Relaxed crystal structures

BaSn2IF5 (Pmma), relaxed in r2SCAN+rVV10:
{"group": "Pmma", "cell": {"a": 9.159, "b": 4.236, "c": 9.23}, "sites": [["Ba", "2e", 0.25, 0, 0.031], ["Sn", "4j", 0.0384, 0.5, 0.7042], ["I", "2e", 0.25, 0, 0.4277], ["F", "2f", 0.25, 0.5, 0.8353], ["F", "4i", 0.0588, 0, 0.8076], ["F", "4j", 0.0974, 0.5, 0.1161]]}

SnIF (P4/nmm), relaxed in r2SCAN+rVV10:
{"group": "P4/nmm", "origin": 2, "cell": {"a": 4.122, "c": 8.953}, "sites": [["Sn", "2c", 0.25, 0.25, 0.158], ["F", "2a", 0.75, 0.25, 0], ["I", "2c", 0.25, 0.25, 0.6689]]}

SnI2F2 (I4/mmm), relaxed in r2SCAN+rVV10:
{"group": "I4/mmm", "cell": {"a": 4.23, "c": 16.218}, "sites": [["Sn", "2a", 0, 0, 0], ["F", "4c", 0, 0.5, 0], ["I", "4e", 0, 0, 0.1644]]}

SnI2F2 (Cmce), relaxed in r2SCAN+rVV10:
{"group": "Cmce", "cell": {"a": 16.236, "b": 5.91, "c": 5.911}, "sites": [["Sn", "4a", 0, 0, 0], ["I", "8d", 0.1642, 0, 0], ["F", "8f", 0, 0.2069, 0.2931]]}

TiI2F2 (I4/mmm), relaxed in r2SCAN+rVV10:
{"group": "I4/mmm", "cell": {"a": 3.897, "c": 16.735}, "sites": [["Ti", "2a", 0, 0, 0], ["F", "4c", 0, 0.5, 0], ["I", "4e", 0, 0, 0.1577]]}

HgIF (P4/nmm), relaxed in r2SCAN+rVV10:
{"group": "P4/nmm", "origin": 2, "cell": {"a": 4.055, "c": 10.574}, "sites": [["Hg", "2c", 0.25, 0.25, 0.1256], ["F", "2a", 0.75, 0.25, 0], ["I", "2c", 0.25, 0.25, 0.3697]]}

TiI2F2 (R3), relaxed in r2SCAN+rVV10:
{"group": "R3", "cell": {"a": 19.044, "c": 3.877}, "sites": [["Ti", "9b", 0.134, 0.0452, 0], ["F", "9b", 0.1236, 0.042, 0.5005], ["F", "9b", 0.0584, 0.0873, 0.0009], ["I", "9b", 0.2573, 0.1913, -0.0045], ["I", "9b", 0.206, 0.9606, 0.0071]]}

SnGeI4F4 (Cmmm), relaxed in r2SCAN+rVV10:
{"group": "Cmmm", "cell": {"a": 15.95, "b": 5.81, "c": 5.797}, "sites": [["Sn", "2a", 0, 0, 0], ["Ge", "2c", 0.5, 0, 0.5], ["I", "4g", 0.1665, 0, 0], ["I", "4h", 0.3409, 0, 0.5], ["F", "8n", 0, 0.2616, 0.2613]]}

SnI2F2 (R3), relaxed in r2SCAN+rVV10:
{"group": "R3", "cell": {"a": 19.241, "c": 4.131}, "sites": [["Sn", "9b", 0.1399, 0.05, 0], ["F", "9b", 0.116, 0.0421, 0.4996], ["F", "9b", 0.0578, 0.089, -0.0001], ["I", "9b", 0.2595, 0.2037, 0.9989], ["I", "9b", 0.2113, 0.961, -0.0123]]}

SnI2F2 (C2/m), relaxed in r2SCAN+rVV10:
{"group": "C2/m", "cell": {"a": 14.127, "b": 4.162, "c": 10.503, "beta": 116.86}, "sites": [["Sn", "4i", 0.1099, 0, 0.1646], ["F", "4i", 0.5881, 0, 0.133], ["F", "4i", 0.057, 0, 0.9437], ["I", "4i", 0.312, 0, 0.2111], ["I", "4i", 0.099, 0, 0.4127]]}

SnI2F2 (P2/c), relaxed in r2SCAN+rVV10:
{"group": "P2/c", "cell": {"a": 7.056, "b": 8.794, "c": 5.148, "beta": 96.73}, "sites": [["Sn", "2e", 0, 0.1294, 0.25], ["F", "4g", 0.1446, 0.0593, 0.94], ["I", "4g", 0.2687, 0.3146, 0.4826]]}
